Relaxed structures from a DFT study of an interstitial O2 molecule in amorphous InGaZnO4

They can include metastable forms and reference structures, such as a clean host or a free molecule. Learned potentials proposed many of the starting structures, and made any amorphous part.

A periodic cell (Ga24In24O98Zn24, charge -2), relaxed in HSE06:
170
Lattice="12.855 0 0 0 12.855 0 0 0 12.855" pbc="T T T"
O 6.638 10.038 0.027
O 5.84 2.644 0.198
O 5.529 7.455 0.191
O 3.173 9.975 0.294
O 0.901 7.746 0.392
O 11.322 8.723 0.356
O 8.324 7.495 0.495
In 2.902 7.94 0.487
Zn 4.83 10.846 0.808
Zn 7.623 3.271 0.892
O 0.91 3.942 1.035
O 0.352 10.735 1.003
In 7.909 11.557 0.988
Ga 5.816 0.883 1.076
Zn 11.282 10.702 1.173
In 5.175 5.7 1.31
Ga 6.671 8.53 1.312
Ga 10.249 0.974 1.446
Zn 0.65 0.445 1.51
In 11.772 4.124 1.48
Zn 2.51 2.963 1.636
O 11.216 6.051 1.58
O 10.069 2.804 1.747
Zn 12.381 7.538 1.705
Zn 9.44 6.636 1.905
O 4.215 1.639 1.965
O 6.031 12.075 1.997
O 11.675 12.808 1.958
O 6.665 4.545 2.071
O 3.558 6.872 2.092
O 2.221 12.185 2.122
O 5.21 9.43 2.219
O 6.975 1.875 2.3
O 7.802 9.826 2.345
O 9.023 12.787 2.388
O 3.766 4.271 2.621
In 1.321 10.5 2.847
O 6.375 7.038 2.881
O 1.451 1.755 2.954
O 10.546 10.446 3.04
In 5.442 3.017 3.14
O 0.29 8.546 3.226
In 3.191 0.592 3.422
O 8.989 5.188 3.395
Ga 3.041 5.687 3.446
O 9.899 7.799 3.441
O 11.841 3.834 3.647
Zn 4.723 8.102 3.558
Ga 9.098 9.423 3.552
In 6.1 10.83 3.634
Zn 7.962 0.905 3.691
Zn 9.85 3.276 3.72
O 1.282 6.068 3.714
Ga 7.167 5.568 3.766
O 2.733 9.324 3.836
Zn 10.969 12.266 3.798
Zn 11.751 9.405 4.197
Ga 1.69 7.865 4.338
O 12.802 11.199 4.359
In 0.122 1.986 4.532
O 4.286 11.964 4.474
O 11.08 1.227 4.565
Ga 0.07 4.992 4.593
O 4.315 1.988 4.693
O 6.155 4.308 4.725
O 8.515 2.416 4.795
O 3.569 6.913 4.763
In 9.934 6.34 4.916
O 6.972 12.478 4.9
O 5.503 9.369 5.007
O 8.266 9.714 5.14
Zn 3.703 10.269 5.304
O 1.034 3.665 5.417
O 11.915 6.163 5.513
O 7.84 6.584 5.475
In 5.249 0.454 5.806
O 0.91 0.652 5.941
Zn 4.755 3.653 5.908
O 11.063 8.937 5.888
O 9.992 11.899 5.885
Ga 0.549 11.745 6.012
O 1.328 8.03 6.13
Zn 8.115 11.448 6.078
In 6.991 8.464 6.218
O 2.141 10.951 6.336
Zn 10.484 0.974 6.413
In 7.76 2.851 6.622
O 3.462 4.79 6.649
O 9.723 4.969 6.572
Zn 12.379 7.745 6.725
Ga 10.684 10.471 6.799
O 5.739 2.254 6.924
In 3.854 6.856 6.92
Ga 1.898 3.897 7.052
Ga 8.172 5.762 7.213
O 3.885 9.162 7.203
Ga 2.027 9.374 7.206
O 5.861 7.048 7.282
O 8.758 1.177 7.381
O 12.298 11.122 7.403
O 11.782 1.897 7.596
Zn 11.46 5.262 7.588
O 7.101 10.36 7.557
O 4.642 12.654 7.654
O 2.417 2.312 7.823
Zn 0.784 1.176 7.874
O 0.649 4.923 7.895
O 7.459 4.301 8.09
O 8.325 7.338 8.148
O 11.494 7.098 8.233
O 9.753 10.05 8.31
In 5.123 10.711 8.272
In 4.348 1.888 8.521
O 2.814 7.016 8.711
O 1.132 9.226 8.734
Zn 6.602 7.214 9.085
Ga 8.668 1.086 9.186
Ga 11.464 2.689 9.199
In 10.014 8.085 9.186
Ga 8.207 10.662 9.214
O 0.943 12.575 9.255
O 11.182 4.492 9.383
In 12.616 10.601 9.518
O 4.666 3.651 9.603
In 1.357 5.87 9.588
Zn 2.73 12.14 9.642
O 6.992 1.662 9.661
O 3.693 10.553 9.735
O 6.462 11.254 9.948
O 9.91 2.119 9.989
In 2.842 8.735 9.981
O 8.983 12.261 9.951
O 4.015 0.696 10.229
O 0.074 2.148 10.188
In 6.726 3.766 10.191
O 5.378 8.248 10.168
O 8.342 9.201 10.441
O 11.34 9.128 10.54
O 6.644 5.897 10.601
O 2.056 4.367 10.777
Ga 11.256 5.527 10.908
O 12.757 6.612 10.903
O 11.785 12.029 10.884
In 6.102 0.246 10.977
Ga 0.263 0.454 11.002
O 9.829 6.72 11.012
Zn 6.385 9.584 11.09
O 1.053 9.675 11.212
Ga 3.787 3.764 11.273
Ga 5.026 6.776 11.366
O 3.19 7.315 11.408
Ga 10.077 12.332 11.474
O 5.523 2.575 11.677
O 1.942 12.388 11.697
Zn 9.865 2.849 11.811
Ga 12.657 8.334 11.814
In 0.725 3.243 11.935
Zn 8.194 6.014 11.871
Ga 3.299 0.773 12.011
O 8.246 4.001 11.989
O 11.439 4.084 12.115
In 9.601 8.824 12.105
O 4.543 5.138 12.242
O 2.862 2.486 12.393
O 10.035 1 12.478
Ga 1.641 10.774 12.581
O 7.271 0.306 12.665
O 0.263 1.301 12.671
O 9.677 10.974 12.727
O 4.691 12.69 12.667
